Relaxed structures: Mn2Ga2Sn

Films of Mn2Ga2Sn with (0001) faces were cut to different thicknesses. Each has the bulk's composition, and bare surfaces. Indices refer to the conventional cell of the ordered crystal (P-3m1). The in-plane lattice was held at the bulk's, and all atoms relaxed.

Mn2Ga2Sn (P-3m1), spin-polarized, relaxed in PBEsol (VASP):
{"group": "P-3m1", "cell": {"a": 4.338, "c": 4.955}, "sites": [["Ga", "2d", "1/3", "2/3", 0.6163], ["Mn", "2d", "1/3", "2/3", 0.1159], ["Sn", "1a", 0, 0, 0]]}

Mn2Ga2Sn (P-3m1), spin-polarized, relaxed in optPBE-vdW (VASP):
{"group": "P-3m1", "cell": {"a": 4.444, "c": 5.046}, "sites": [["Ga", "2d", "1/3", "2/3", 0.6139], ["Mn", "2d", "1/3", "2/3", 0.1133], ["Sn", "1a", 0, 0, 0]]}

The (0001) surface of Mn2Ga2Sn (P-3m1), 5.0 Å film, spin-polarized, relaxed in PBEsol (VASP):
5
Lattice="4.338 0 0 -2.169 3.7569 0 0 0 16.802" pbc="T T F"
Ga 0 2.505 6.578
Mn 2.169 1.252 7.281
Sn 0 0 8.401
Mn 0 2.505 9.521
Ga 2.169 1.252 10.224

The (0001) surface of Mn2Ga2Sn (P-3m1), 5.0 Å film, spin-polarized, relaxed in optPBE-vdW (VASP):
5
Lattice="4.4442 0 0 -2.2221 3.8488 0 0 0 16.802" pbc="T T F"
Ga 0 2.566 6.497
Mn 2.222 1.283 7.238
Sn 0 0 8.401
Mn 0 2.566 9.564
Ga 2.222 1.283 10.305

The (0001) surface of Mn2Ga2Sn (P-3m1), 9.9 Å film, spin-polarized, relaxed in PBEsol (VASP):
10
Lattice="4.338 0 0 -2.169 3.7569 0 0 0 21.7567" pbc="T T F"
Ga 0 2.505 6.542
Mn 2.169 1.252 7.713
Sn 0 0 8.248
Mn 0 2.505 9.065
Ga 2.169 1.252 10.227
Ga 0 2.505 11.529
Mn 2.169 1.252 12.692
Sn 0 0 13.508
Mn 0 2.505 14.044
Ga 2.169 1.252 15.214

The (0001) surface of Mn2Ga2Sn (P-3m1), 9.9 Å film, spin-polarized, relaxed in optPBE-vdW (VASP) (doubtful):
10
Lattice="4.4442 0 0 -2.2221 3.8488 0 0 0 21.7567" pbc="T T F"
Ga 0 2.566 6.078
Mn 2.222 1.283 7.641
Sn 0 0 8.024
Mn 0 2.566 8.999
Ga 2.222 1.283 10.209
Ga 0 2.566 11.547
Mn 2.222 1.283 12.758
Sn 0 0 13.732
Mn 0 2.566 14.115
Ga 2.222 1.283 15.679

The (0001) surface of Mn2Ga2Sn (P-3m1), 14.9 Å film, spin-polarized, relaxed in PBEsol (VASP):
15
Lattice="4.338 0 0 -2.169 3.7569 0 0 0 26.7113" pbc="T T F"
Ga 0 2.505 6.533
Mn 2.169 1.252 7.654
Sn 0 0 8.313
Mn 0 2.505 9.04
Ga 2.169 1.252 10.266
Ga 0 2.505 11.49
Mn 2.169 1.252 12.764
Sn 0 0 13.356
Mn 0 2.505 13.947
Ga 2.169 1.252 15.221
Ga 0 2.505 16.445
Mn 2.169 1.252 17.672
Sn 0 0 18.399
Mn 0 2.505 19.057
Ga 2.169 1.252 20.179

The (0001) surface of Mn2Ga2Sn (P-3m1), 14.9 Å film, spin-polarized, relaxed in optPBE-vdW (VASP):
15
Lattice="4.4442 0 0 -2.2221 3.8488 0 0 0 26.7113" pbc="T T F"
Ga 0 2.566 6.073
Mn 2.222 1.283 7.633
Sn 0 0 8.029
Mn 0 2.566 8.915
Ga 2.222 1.283 10.223
Ga 0 2.566 11.432
Mn 2.222 1.283 12.777
Sn 0 0 13.356
Mn 0 2.566 13.935
Ga 2.222 1.283 15.28
Ga 0 2.566 16.488
Mn 2.222 1.283 17.796
Sn 0 0 18.682
Mn 0 2.566 19.079
Ga 2.222 1.283 20.638
